Relaxed structures: P-3m1 CaCd2As2(0001) on P-3m1 SrMg2As2(0001)

1 cell of CaCd2As2(0001) on 1 of SrMg2As2(0001), with [1-210] along [11-20]; the film is strained by +0.1% and +0.1% in the plane and +0.0% along its normal. The learned potential PET-MAD placed the film on the substrate, for up to three pairs of terminations. DFT then relaxed up to 6 Å on each side of the interface, with the rest of the substrate held and the rest of the film rigid, and the same atoms of each slab alone.

The interface (14 As, 4 Ca, 8 Cd, 6 Mg and 3 Sr atoms), relaxed in r2SCAN+rVV10:
35
Lattice="4.402 0 0 -2.201 3.8122 0 0 0 61.44" pbc="T T F"
Mg 2.197 1.274 6.561
As -0.003 2.544 7.147
Sr 0.001 0.004 9.158
As 2.201 1.271 11.077
Mg 0 2.542 11.884
Mg 2.201 1.271 13.782
As 0 2.542 14.589
Sr 0 0 16.527
As 2.201 1.271 18.466
Mg 0 2.542 19.272
Mg 2.201 1.271 21.171
As -0.001 2.542 21.974
Sr -0.001 0.002 23.903
As 2.2 1.273 25.797
Mg -0.002 2.544 26.667
Cd 2.195 1.276 28.557
As -0.001 2.544 29.423
Ca 4.397 0.005 31.14
As 2.191 1.279 32.822
Cd -0.005 2.547 33.748
Cd 2.196 1.276 35.654
As -0.005 2.547 36.591
Ca 4.397 0.006 38.277
As 2.196 1.276 39.963
Cd -0.005 2.547 40.9
Cd 2.196 1.276 42.806
As -0.005 2.547 43.744
Ca 4.397 0.006 45.43
As 2.196 1.276 47.116
Cd -0.005 2.547 48.053
Cd 2.196 1.276 49.959
As -0.006 2.546 50.87
Ca 4.394 0.01 52.55
As 2.193 1.273 54.352
Cd -0.008 2.546 54.92

The strained slab of P-3m1 CaCd2As2(0001) alone (8 As, 4 Ca and 8 Cd atoms), relaxed in r2SCAN+rVV10:
20
Lattice="4.402 0 0 -2.201 3.8122 0 0 0 40.32" pbc="T T F"
Cd 2.196 1.279 7.093
As -0.008 2.55 7.662
Ca 4.396 0.007 9.464
As 2.197 1.277 11.144
Cd -0.003 2.548 12.054
Cd 2.198 1.277 13.96
As -0.003 2.548 14.897
Ca -0.003 0.006 16.584
As 2.198 1.277 18.27
Cd -0.003 2.548 19.207
Cd 2.198 1.277 21.113
As -0.003 2.548 22.05
Ca -0.003 0.006 23.736
As 2.198 1.277 25.423
Cd -0.003 2.548 26.36
Cd 2.198 1.277 28.266
As -0.004 2.547 29.176
Ca -0.006 0.01 30.856
As 2.195 1.274 32.659
Cd -0.005 2.547 33.227
